Relaxed structures from a DFT study of interstitial C near the interface of SiO2 on the polar faces of 4H-SiC

They can include metastable forms and reference structures, such as a clean host or a free molecule. Learned potentials proposed many of the starting structures, and made any amorphous part.

A periodic cell (C92H8O63Si120, charge +2), relaxed in r2SCAN:
283
Lattice="11.0972 0 0 -0.4268 11.089 0 -0.8096 0.6209 25.9901" pbc="T T T"
C 4.054 4.613 0.517
C 4.931 1.625 0.645
C 3.17 7.577 0.605
C 7.967 1.018 0.726
C 1.889 2.365 0.748
C 0.956 5.277 0.701
C 6.172 6.853 0.672
C 8.284 9.021 0.68
C 2.328 10.539 0.746
C 10.861 0.099 0.751
C 10.009 3.033 0.776
C 7.035 3.873 0.756
C 9.179 6.044 0.816
C 0.181 8.272 0.794
C 5.307 9.802 0.761
Si 3.623 2.874 1.242
Si 2.736 5.812 1.176
Si 6.599 2.157 1.338
Si 5.737 5.105 1.283
Si 4.879 8.078 1.306
Si 1.886 8.809 1.337
Si 7.038 10.307 1.264
Si 1.463 0.647 1.37
Si 0.599 3.557 1.372
Si 8.738 4.296 1.391
Si -0.228 6.568 1.426
Si 7.874 7.321 1.351
Si 9.987 9.493 1.369
Si 4.039 11.03 1.355
Si 9.636 1.348 1.49
C 2.744 5.824 3.119
C 1.472 0.653 3.249
C 6.597 2.137 3.224
C 3.619 2.882 3.161
C 5.73 5.1 3.178
C 7.875 7.308 3.224
C 4.877 8.054 3.19
C 1.908 8.786 3.218
C 10.001 9.508 3.249
C 7.034 10.296 3.181
C 4.037 11.021 3.231
C 9.604 1.373 3.324
C 0.618 3.593 3.252
C 8.733 4.338 3.259
C -0.224 6.556 3.278
Si 5.31 3.372 3.835
Si 2.337 4.108 3.82
Si 7.439 5.581 3.847
Si 4.446 6.326 3.813
Si 1.492 7.056 3.846
Si 6.589 8.559 3.828
Si 6.171 0.416 3.854
Si 3.186 1.163 3.854
Si 0.21 1.881 3.914
Si 8.299 2.617 3.887
Si 10.444 4.828 3.886
Si 9.583 7.793 3.882
Si 3.608 9.293 3.855
Si 0.618 10.015 3.872
Si 8.726 10.739 3.893
C 6.17 0.406 5.746
C 5.313 3.37 5.734
C 2.342 4.113 5.73
C 7.441 5.585 5.737
C 4.452 6.332 5.717
C 1.492 7.062 5.74
C 6.587 8.554 5.726
C 3.608 9.291 5.749
C 3.185 1.161 5.754
C 0.201 1.885 5.789
C 8.296 2.619 5.766
C 10.442 4.838 5.764
C 9.584 7.796 5.762
C 0.623 10.017 5.765
C 8.723 10.743 5.773
Si 1.483 0.657 6.401
Si 9.579 1.385 6.385
Si 6.586 2.126 6.375
Si 3.613 2.881 6.384
Si 0.639 3.617 6.381
Si 8.727 4.35 6.369
Si 5.729 5.1 6.357
Si 2.762 5.833 6.379
Si -0.217 6.567 6.369
Si 7.864 7.316 6.359
Si 4.883 8.055 6.367
Si 1.908 8.786 6.386
Si 10.011 9.52 6.396
Si 7.015 10.266 6.392
Si 4.038 11.014 6.387
C 8.728 4.353 8.247
C 5.723 5.107 8.241
C -0.214 6.577 8.245
C 7.859 7.328 8.234
C 1.477 0.665 8.29
C 9.575 1.386 8.258
C 6.578 2.122 8.258
C 3.611 2.881 8.284
C 0.642 3.623 8.26
C 2.757 5.837 8.277
C 4.884 8.058 8.262
C 1.905 8.792 8.276
C 10.009 9.531 8.279
C 7.011 10.274 8.283
C 4.032 11.015 8.284
Si 6.99 3.851 8.841
Si 9.161 6.109 8.83
Si 7.873 0.911 8.92
Si 4.881 1.645 8.944
Si 1.91 2.395 8.93
Si 10.037 3.102 8.857
Si 4.033 4.602 8.922
Si 1.053 5.341 8.916
Si 6.163 6.825 8.892
Si 3.188 7.56 8.921
Si 0.198 8.295 8.906
Si 8.296 9.04 8.907
Si 5.308 9.777 8.925
Si 2.332 10.516 8.92
Si -0.664 11.26 8.913
C 10.048 3.094 10.72
C 6.978 3.849 10.691
C 9.157 6.121 10.678
C 7.873 0.923 10.828
C 1.903 2.41 10.834
C 4.033 4.61 10.828
C 1.047 5.343 10.825
C 6.161 6.83 10.787
C 3.188 7.568 10.825
C 0.189 8.295 10.794
C 8.291 9.045 10.8
C 5.304 9.784 10.827
C 2.322 10.524 10.806
C -0.673 11.275 10.802
C 4.875 1.651 10.871
Si 8.72 4.362 11.114
Si 1.464 0.679 11.424
Si 5.762 5.097 11.403
Si -0.266 6.564 11.414
Si 7.873 7.304 11.403
Si 1.888 8.802 11.435
Si 10.005 9.546 11.411
Si 9.578 1.429 11.469
Si 6.598 2.167 11.466
Si 3.594 2.905 11.517
Si 0.597 3.626 11.475
Si 2.757 5.847 11.471
Si 4.893 8.064 11.478
Si 7.012 10.283 11.453
Si 4.014 11.001 11.493
C 8.74 4.334 12.837
C 1.472 0.679 13.276
C 5.813 5.082 13.279
C -0.291 6.536 13.312
C 7.897 7.271 13.295
C 1.872 8.799 13.305
C 10.012 9.56 13.276
C 7.015 10.282 13.336
C 9.58 1.454 13.437
C 6.615 2.179 13.393
C 0.562 3.629 13.421
C 2.779 5.861 13.373
C 4.914 8.058 13.414
C 4.014 10.981 13.409
C 3.579 2.924 13.475
Si 7.63 5.441 13.819
Si 8.347 2.883 13.904
Si 10.188 4.798 13.875
Si 4.548 6.304 13.942
Si 1.413 7.078 13.919
Si 9.588 7.82 13.871
Si 0.61 10.051 13.908
Si 8.721 10.783 13.946
Si 6.16 0.432 13.984
Si 3.157 1.151 13.982
Si 0.219 1.879 14.013
Si 5.342 3.419 13.986
Si 6.653 8.532 13.983
Si 2.239 4.202 14.071
Si 3.548 9.221 14.054
C 8.709 4.414 15.164
H 1.249 7.153 15.364
O 9.526 7.958 15.498
O 6.042 0.445 15.594
O 2.949 1.03 15.609
O 5.511 3.64 15.611
O 4.788 6.175 15.566
O 6.979 8.576 15.61
O 0.66 10.223 15.55
O 8.726 10.534 15.573
O 0.422 1.671 15.667
O 1.976 4.493 15.681
O 3.317 8.95 15.665
Si 1.521 0.557 16.244
Si 8.475 9.025 16.151
H 8.685 4.457 16.25
Si 5.18 4.928 16.543
H 10.398 1.778 17.139
Si 2.388 5.148 17.122
O 2.434 6.764 17.103
Si 3.06 8.264 17.134
Si 6.203 0.777 17.158
O 7.437 1.808 17.306
O 3.869 4.578 17.42
O 4.868 1.504 17.738
O 6.269 5.313 17.664
O 8.739 8.992 17.715
O 1.633 0.441 17.843
O 4.514 8.213 17.818
O 6.053 10.437 17.883
O 9.995 1.545 17.986
O 2.057 9.125 18.069
Si 8.582 2.185 18.387
O 1.492 4.611 18.357
O 8.712 3.807 18.508
O 8.944 6.513 18.691
Si 5.56 9.097 18.66
Si 8.366 8.009 18.939
O 6.755 8.081 19.042
Si 1.461 10.346 18.951
Si 4.553 2.259 19.144
O 2.993 2.645 19.313
Si 5.883 5.077 19.265
O 5.492 3.52 19.419
Si 8.699 5.109 19.476
Si 1.875 3.737 19.684
H 4.829 5.97 19.739
O 0.05 10.033 19.665
O 8.112 1.503 19.78
O 4.863 9.59 20.022
O 7.231 5.267 20.144
O 0.528 3.019 20.228
O 2.496 10.697 20.169
O 4.976 1.195 20.276
O 9.004 8.622 20.277
O 9.807 4.904 20.631
Si 4.046 10.811 20.667
Si 10.046 9.731 20.802
O 2.405 4.702 20.916
Si 8.647 1.212 21.268
Si -0.535 3.634 21.297
O 9.23 11.035 21.293
O 9.494 2.518 21.734
O 1.012 6.748 21.81
O -0.325 9.049 22.087
O 7.35 0.964 22.23
Si 1.605 5.287 22.201
O 4.467 10.77 22.239
O 0.37 4.257 22.522
O 3.928 8.131 22.601
Si 0.044 7.644 22.742
Si 5.627 11.551 23.066
O 9.846 6.756 23.166
O 2.476 5.561 23.561
C 3.903 8.111 23.779
O 5.294 1.595 23.909
O 8.793 4.423 24.088
O 0.873 7.946 24.123
O 4.058 3.695 24.209
O 6.813 8.206 24.248
O 6.138 10.569 24.248
O 2.673 1.523 24.338
O 9.818 2.039 24.314
O 5.005 6.012 24.308
O 8.725 10.4 24.311
O 0.027 11.212 24.326
O 2.396 10.039 24.352
Si 9.549 5.835 24.454
Si 3.617 5.152 24.634
Si 4.089 2.2 24.756
Si 5.492 7.472 24.821
Si 2.224 8.491 24.772
Si 7.353 9.683 24.811
Si 1.522 11.292 24.895
Si 9.664 11.63 24.874
Si 8.81 3.093 25.036
O 7.487 2.078 25.322
O -0.125 5.643 25.265
O 8.511 6.701 25.362
H 1.001 2.998 25.641
H 6.271 4.465 25.651
H -0.661 8.852 25.69
H 4.474 10.45 25.659

A periodic cell (C92H8O63Si120, charge +4), relaxed in r2SCAN:
283
Lattice="11.0972 0 0 -0.4268 11.089 0 -0.8096 0.6209 25.9901" pbc="T T T"
C 4.962 1.664 0.642
C 4.139 4.669 0.575
C 3.195 7.649 0.604
C 10.881 0.149 0.747
C 7.986 1.074 0.719
C 0.964 5.312 0.695
C 6.207 6.901 0.704
C 8.31 9.07 0.69
C 2.345 10.591 0.742
C 1.917 2.396 0.787
C 10.031 3.074 0.767
C 7.062 3.918 0.789
C 9.215 6.085 0.787
C 0.216 8.321 0.787
C 5.326 9.846 0.771
Si 2.795 5.902 1.186
Si 3.656 2.922 1.257
Si 5.794 5.179 1.345
Si 4.901 8.123 1.328
Si 1.929 8.858 1.333
Si 7.048 10.361 1.265
Si 1.482 0.681 1.391
Si 6.613 2.204 1.355
Si 0.611 3.584 1.385
Si 8.763 4.335 1.4
Si 7.875 7.394 1.372
Si 10.005 9.549 1.37
Si 4.052 11.076 1.357
Si 9.654 1.391 1.49
Si -0.213 6.665 1.47
C 2.766 5.867 3.126
C 6.618 2.175 3.237
C 3.645 2.922 3.175
C 5.761 5.142 3.221
C 7.905 7.348 3.24
C 4.898 8.097 3.211
C 1.926 8.831 3.223
C 7.056 10.338 3.185
C 4.056 11.061 3.236
C 1.49 0.689 3.267
C 9.623 1.415 3.325
C 0.638 3.638 3.257
C 8.76 4.384 3.265
C -0.205 6.601 3.293
C 10.025 9.551 3.252
Si 2.36 4.148 3.828
Si 4.47 6.371 3.833
Si 6.605 8.605 3.841
Si 6.187 0.455 3.864
Si 3.204 1.201 3.865
Si 0.229 1.919 3.923
Si 8.318 2.657 3.895
Si 5.332 3.411 3.855
Si 10.463 4.867 3.899
Si 7.465 5.624 3.873
Si 1.522 7.107 3.86
Si 9.598 7.849 3.903
Si 3.625 9.336 3.866
Si 0.64 10.054 3.886
Si 8.744 10.781 3.898
C 5.33 3.401 5.75
C 2.358 4.145 5.738
C 4.468 6.364 5.731
C 1.509 7.095 5.749
C 6.605 8.586 5.736
C 6.186 0.437 5.755
C 3.201 1.192 5.763
C 0.217 1.919 5.797
C 8.313 2.653 5.773
C 10.46 4.872 5.774
C 7.462 5.619 5.756
C 9.601 7.832 5.777
C 3.623 9.324 5.758
C 0.639 10.049 5.777
C 8.741 10.777 5.779
Si 1.499 0.688 6.408
Si 9.596 1.417 6.392
Si 6.603 2.155 6.384
Si 3.629 2.909 6.393
Si 0.654 3.648 6.389
Si 8.745 4.38 6.38
Si 5.746 5.129 6.367
Si 2.778 5.862 6.388
Si -0.199 6.599 6.379
Si 7.881 7.349 6.371
Si 4.899 8.087 6.375
Si 1.924 8.819 6.394
Si 10.03 9.555 6.407
Si 7.033 10.299 6.4
Si 4.054 11.044 6.395
C 5.737 5.13 8.249
C 7.873 7.352 8.245
C 1.489 0.688 8.297
C 9.587 1.409 8.269
C 6.592 2.142 8.267
C 3.624 2.903 8.291
C 0.654 3.646 8.271
C 8.74 4.376 8.259
C 2.77 5.86 8.284
C -0.201 6.6 8.254
C 4.898 8.082 8.268
C 1.918 8.814 8.283
C 10.023 9.555 8.289
C 7.026 10.297 8.291
C 4.046 11.037 8.291
Si 7.001 3.871 8.848
Si 9.175 6.132 8.837
Si 7.886 0.93 8.93
Si 4.896 1.663 8.95
Si 1.924 2.413 8.936
Si 10.048 3.123 8.866
Si 4.046 4.622 8.928
Si 1.067 5.363 8.923
Si 6.176 6.846 8.898
Si 3.203 7.582 8.925
Si 0.213 8.317 8.913
Si 8.311 9.062 8.915
Si 5.322 9.797 8.93
Si 2.345 10.536 8.923
Si -0.649 11.281 8.923
C 10.056 3.104 10.736
C 6.984 3.859 10.699
C 9.166 6.135 10.685
C 7.883 0.935 10.839
C 1.913 2.424 10.837
C 4.043 4.623 10.831
C 1.056 5.357 10.828
C 6.17 6.844 10.793
C 3.199 7.584 10.826
C 0.197 8.309 10.8
C 8.3 9.058 10.806
C 5.314 9.797 10.831
C 2.329 10.537 10.806
C -0.665 11.29 10.812
C 4.884 1.662 10.875
Si 8.713 4.386 11.119
Si 1.471 0.694 11.432
Si 5.766 5.113 11.411
Si -0.26 6.579 11.423
Si 7.878 7.32 11.411
Si 1.895 8.818 11.441
Si 10.01 9.56 11.423
Si 9.583 1.439 11.491
Si 6.604 2.178 11.481
Si 3.603 2.918 11.522
Si 0.604 3.64 11.482
Si 2.764 5.865 11.471
Si 4.9 8.079 11.487
Si 7.019 10.295 11.464
Si 4.017 11.012 11.497
C 8.766 4.314 12.843
C 1.482 0.681 13.279
C 5.831 5.078 13.285
C -0.28 6.535 13.318
C 7.913 7.265 13.299
C 1.882 8.799 13.307
C 10.021 9.559 13.285
C 7.027 10.277 13.341
C 6.623 2.172 13.412
C 0.573 3.626 13.41
C 2.792 5.866 13.361
C 4.927 8.056 13.417
C 4.014 10.976 13.4
C 9.59 1.449 13.454
C 3.591 2.923 13.469
Si 7.636 5.447 13.835
Si 8.352 2.881 13.928
Si 10.201 4.801 13.887
Si 1.422 7.082 13.928
Si 9.597 7.824 13.892
Si 0.617 10.054 13.919
Si 6.155 0.419 13.991
Si 3.164 1.154 13.994
Si 0.23 1.882 14.031
Si 5.346 3.418 14.003
Si 2.246 4.205 14.048
Si 4.55 6.305 13.953
Si 6.66 8.532 13.998
Si 8.726 10.78 13.974
Si 3.552 9.219 14.072
C 8.713 4.425 15.166
H 1.26 7.156 15.371
O 9.535 7.955 15.514
O 2.958 1.026 15.615
O 5.501 3.633 15.622
O 1.959 4.499 15.633
O 4.768 6.158 15.57
O 6.988 8.557 15.616
O 0.668 10.222 15.553
O 8.727 10.519 15.593
O 5.553 11.439 15.585
O 0.443 1.675 15.674
O 3.321 8.915 15.67
Si 8.477 9.011 16.181
Si 1.532 0.55 16.26
H 8.684 4.473 16.251
Si 5.139 4.912 16.561
Si 6.188 0.678 17.146
H 10.415 1.797 17.139
Si 2.342 5.122 17.089
O 2.393 6.735 17.113
Si 3.061 8.221 17.145
O 7.431 1.702 17.199
O 3.816 4.549 17.407
O 6.206 5.293 17.694
O 8.721 8.966 17.745
O 4.875 1.404 17.759
O 4.521 8.127 17.813
O 9.976 1.506 17.948
O 6.056 10.346 17.868
O 1.204 11.502 17.851
O 2.076 9.105 18.067
O 1.387 4.486 18.223
Si 8.535 2.104 18.308
O 8.588 3.731 18.39
O 8.86 6.442 18.588
Si 5.547 9.028 18.671
Si 8.359 7.943 18.948
Si 1.446 10.306 18.953
Si 4.518 2.171 19.145
O 6.755 8.05 19.105
O 2.942 2.525 19.2
Si 5.815 5.019 19.289
O 5.414 3.463 19.416
Si 8.61 5.033 19.356
Si 1.79 3.585 19.517
O 0.018 9.981 19.619
O 8.048 1.399 19.687
H 4.773 5.911 19.787
O 4.803 9.537 19.996
O 0.459 2.859 20.084
O 7.192 5.192 20.122
O 2.444 10.635 20.203
O 4.902 1.142 20.323
O 9.089 8.454 20.288
O 9.763 4.79 20.447
O 2.326 4.617 20.698
Si 3.999 10.737 20.689
Si 10.055 9.649 20.784
Si -0.631 3.499 21.11
Si 8.573 1.094 21.179
O 9.152 10.914 21.228
O 9.42 2.408 21.634
O 0.996 6.726 21.634
Si 1.458 5.205 21.908
O -0.23 9.074 22.085
O 7.287 0.87 22.151
O 0.248 4.195 22.293
O 4.452 10.634 22.251
Si 0.205 7.668 22.699
Si 5.582 11.498 23.036
O 9.972 6.834 23.177
C 2.238 5.183 23.692
O 5.23 1.578 23.812
O 1.267 7.818 23.944
O 8.801 4.513 24.106
O 4.223 3.749 24.244
O 9.775 2.088 24.296
O 5.217 6.031 24.321
O 3.987 8.188 24.269
O 6.745 8.291 24.27
O 2.37 10.119 24.315
O 8.73 10.435 24.321
O 6.152 10.677 24.309
O 0.024 11.294 24.316
O 2.652 1.628 24.367
Si 9.516 5.944 24.421
O 1.5 4.626 24.464
Si 4.115 2.23 24.736
Si 3.867 5.217 24.733
Si 2.479 8.568 24.725
Si 5.394 7.571 24.815
Si 7.342 9.735 24.814
Si 10.085 0.593 24.858
Si 1.523 11.356 24.879
Si 8.798 3.155 25.025
O 7.448 2.172 25.325
O -0.219 5.932 25.343
O 8.503 6.816 25.37
H 1.02 2.995 25.688
H 6.301 4.525 25.685
H -0.628 8.883 25.682
H 4.487 10.479 25.668

A periodic cell (C92H8O63Si120), relaxed in r2SCAN:
283
Lattice="11.0972 0 0 -0.4268 11.089 0 -0.8096 0.6209 25.9901" pbc="T T T"
C 4.064 4.622 0.508
C 6.176 6.877 0.61
C 3.152 7.578 0.615
C 7.974 1.019 0.739
C 4.939 1.632 0.653
C 0.967 5.275 0.701
C 8.299 9.041 0.699
C 10.875 0.106 0.768
C 1.9 2.367 0.755
C 10.016 3.037 0.785
C 7.048 3.877 0.765
C 9.185 6.037 0.838
C 0.181 8.28 0.812
C 5.313 9.81 0.758
C 2.336 10.539 0.765
Si 3.635 2.886 1.239
Si 2.747 5.825 1.175
Si 6.608 2.163 1.343
Si 5.751 5.129 1.255
Si 7.872 7.327 1.33
Si 4.871 8.073 1.268
Si 1.901 8.796 1.343
Si 7.042 10.31 1.27
Si 1.48 0.647 1.381
Si 0.61 3.56 1.375
Si 8.745 4.297 1.411
Si -0.219 6.569 1.424
Si 9.999 9.499 1.385
Si 4.046 11.031 1.359
Si 9.645 1.35 1.499
C 2.749 5.824 3.124
C 6.603 2.14 3.229
C 3.626 2.888 3.162
C 5.738 5.11 3.165
C 7.878 7.31 3.215
C 4.883 8.056 3.173
C 1.909 8.791 3.232
C 7.038 10.3 3.187
C 4.044 11.024 3.236
C 1.48 0.657 3.26
C 9.61 1.375 3.332
C 0.624 3.595 3.256
C 8.739 4.336 3.274
C -0.216 6.556 3.281
C 10.007 9.514 3.263
Si 5.318 3.381 3.829
Si 2.344 4.111 3.822
Si 7.443 5.586 3.843
Si 4.452 6.332 3.802
Si 1.499 7.059 3.849
Si 6.591 8.559 3.819
Si 3.614 9.291 3.849
Si 6.177 0.418 3.857
Si 3.194 1.167 3.856
Si 0.218 1.883 3.92
Si 8.304 2.617 3.895
Si 10.451 4.83 3.89
Si 9.587 7.793 3.879
Si 0.627 10.016 3.881
Si 8.73 10.739 3.899
C 5.318 3.376 5.733
C 2.345 4.115 5.732
C 7.444 5.589 5.737
C 4.457 6.335 5.713
C 1.495 7.064 5.744
C 6.59 8.556 5.723
C 3.613 9.293 5.748
C 6.173 0.41 5.75
C 3.189 1.164 5.758
C 0.204 1.888 5.794
C 8.3 2.621 5.772
C 10.447 4.84 5.768
C 9.586 7.798 5.763
C 0.626 10.022 5.774
C 8.726 10.746 5.778
Si 1.486 0.661 6.404
Si 9.582 1.387 6.388
Si 6.588 2.131 6.376
Si 3.617 2.886 6.383
Si 0.642 3.62 6.383
Si 8.729 4.354 6.37
Si 5.732 5.106 6.354
Si 2.766 5.836 6.377
Si -0.214 6.57 6.37
Si 7.866 7.32 6.357
Si 4.887 8.058 6.364
Si 1.912 8.79 6.386
Si 10.013 9.523 6.397
Si 7.016 10.269 6.392
Si 4.041 11.017 6.386
C 8.73 4.355 8.248
C 5.727 5.109 8.24
C -0.212 6.579 8.247
C 7.862 7.33 8.235
C 1.48 0.667 8.293
C 9.578 1.388 8.26
C 6.58 2.124 8.259
C 3.615 2.882 8.284
C 0.645 3.625 8.26
C 2.761 5.838 8.277
C 4.887 8.06 8.261
C 1.909 8.793 8.278
C 10.012 9.531 8.282
C 7.014 10.275 8.284
C 4.035 11.016 8.284
Si 6.992 3.856 8.839
Si 9.162 6.112 8.829
Si 7.873 0.915 8.916
Si 4.882 1.648 8.94
Si 1.911 2.398 8.927
Si 10.039 3.105 8.854
Si 4.034 4.606 8.918
Si 1.053 5.344 8.912
Si 6.164 6.829 8.889
Si 3.189 7.563 8.917
Si 0.199 8.298 8.903
Si 8.296 9.043 8.905
Si 5.308 9.78 8.922
Si 2.332 10.52 8.918
Si -0.663 11.263 8.911
C 10.048 3.096 10.715
C 6.981 3.849 10.691
C 9.159 6.12 10.678
C 7.875 0.923 10.828
C 1.905 2.41 10.834
C 4.035 4.609 10.827
C 1.049 5.344 10.823
C 6.163 6.83 10.787
C 3.189 7.568 10.824
C 0.191 8.296 10.794
C 8.293 9.046 10.8
C 5.306 9.784 10.827
C 2.325 10.524 10.807
C -0.67 11.274 10.803
C 4.877 1.65 10.871
Si 8.729 4.356 11.11
Si 1.469 0.676 11.417
Si 5.768 5.094 11.397
Si -0.261 6.562 11.405
Si 7.878 7.3 11.396
Si 1.893 8.8 11.426
Si 10.01 9.543 11.403
Si 7.016 10.281 11.445
Si 9.584 1.427 11.457
Si 6.602 2.165 11.457
Si 3.598 2.902 11.507
Si 0.601 3.623 11.463
Si 2.761 5.844 11.461
Si 4.897 8.061 11.469
Si 4.018 10.998 11.486
C 8.733 4.342 12.835
C 1.471 0.68 13.274
C 5.809 5.084 13.279
C -0.292 6.537 13.308
C 7.894 7.274 13.293
C 1.872 8.8 13.302
C 10.01 9.562 13.273
C 7.013 10.284 13.334
C 9.578 1.457 13.435
C 6.614 2.18 13.392
C 0.56 3.629 13.418
C 2.777 5.862 13.368
C 4.911 8.059 13.413
C 4.013 10.983 13.409
C 3.577 2.923 13.472
Si 7.63 5.441 13.81
Si 8.35 2.882 13.892
Si 10.189 4.796 13.863
Si 4.547 6.303 13.933
Si 1.414 7.076 13.907
Si 9.589 7.819 13.86
Si 0.611 10.049 13.897
Si 8.722 10.783 13.935
Si 6.162 0.432 13.976
Si 3.156 1.149 13.974
Si 0.218 1.877 14.002
Si 5.342 3.417 13.974
Si 6.653 8.531 13.971
Si 3.549 9.22 14.044
Si 2.241 4.199 14.054
C 8.713 4.411 15.16
H 1.251 7.151 15.353
O 9.525 7.957 15.491
O 0.66 10.219 15.545
O 6.047 0.444 15.593
O 2.946 1.03 15.606
O 5.503 3.635 15.607
O 4.782 6.173 15.564
O 6.974 8.576 15.605
O 8.725 10.533 15.568
O 0.416 1.666 15.664
O 1.984 4.487 15.672
O 3.316 8.951 15.663
Si 8.472 9.023 16.136
Si 1.517 0.553 16.235
H 8.693 4.452 16.246
Si 5.176 4.924 16.533
H 10.38 1.759 17.12
Si 2.387 5.144 17.108
O 2.43 6.76 17.101
Si 3.049 8.263 17.126
Si 6.191 0.777 17.154
O 7.425 1.807 17.321
O 3.869 4.58 17.421
O 4.855 1.508 17.729
O 6.266 5.301 17.661
O 8.73 8.986 17.703
O 1.626 0.433 17.838
O 4.498 8.215 17.823
O 6.031 10.44 17.893
O 9.986 1.545 17.978
O 2.042 9.117 18.064
O 1.484 4.602 18.337
Si 8.578 2.186 18.391
O 8.712 3.809 18.509
O 8.937 6.512 18.698
Si 5.544 9.096 18.668
Si 8.354 8.01 18.93
O 6.743 8.075 19.028
Si 1.453 10.34 18.951
Si 4.544 2.248 19.144
O 2.989 2.653 19.32
Si 5.878 5.064 19.259
O 5.49 3.507 19.421
Si 8.697 5.106 19.483
Si 1.869 3.75 19.677
H 4.824 5.956 19.733
O 0.043 10.026 19.668
O 8.116 1.515 19.791
O 4.858 9.575 20.039
O 7.224 5.259 20.141
O 0.526 3.026 20.223
O 2.492 10.694 20.161
O 4.967 1.174 20.262
O 8.981 8.634 20.264
O 9.802 4.898 20.637
Si 4.036 10.794 20.687
Si 10.035 9.724 20.807
O 2.39 4.738 20.888
Si 8.648 1.216 21.281
Si -0.525 3.637 21.31
O 9.226 11.038 21.285
O 9.507 2.516 21.742
O 0.958 6.75 21.832
O -0.37 9.035 22.092
O 7.349 0.97 22.234
Si 1.612 5.315 22.197
O 4.467 10.785 22.249
O 0.396 4.253 22.52
Si 0.003 7.643 22.785
Si 5.637 11.537 23.09
O 9.808 6.722 23.164
C 3.42 8.169 23.276
O 2.529 5.583 23.52
O 4.677 8.253 23.509
O 5.319 1.592 23.935
O 8.812 4.386 24.068
O 4.03 3.692 24.209
O 0.728 7.971 24.2
O 6.177 10.539 24.238
O 2.706 1.481 24.346
O 9.845 2.04 24.328
O 5.077 5.979 24.336
O 6.998 8.173 24.318
O 8.761 10.417 24.324
O 0.053 11.221 24.337
O 2.393 9.987 24.403
Si 9.566 5.795 24.46
Si 3.658 5.181 24.625
Si 5.583 7.474 24.724
Si 2.211 8.384 24.712
Si 4.097 2.2 24.766
Si 7.404 9.682 24.832
Si 1.551 11.251 24.914
Si 9.698 11.636 24.896
Si 8.826 3.083 25.048
O 7.508 2.067 25.33
O -0.1 5.598 25.259
O 8.526 6.606 25.393
H 1.011 2.993 25.649
H 6.298 4.468 25.661
H -0.645 8.86 25.708
H 4.474 10.461 25.656
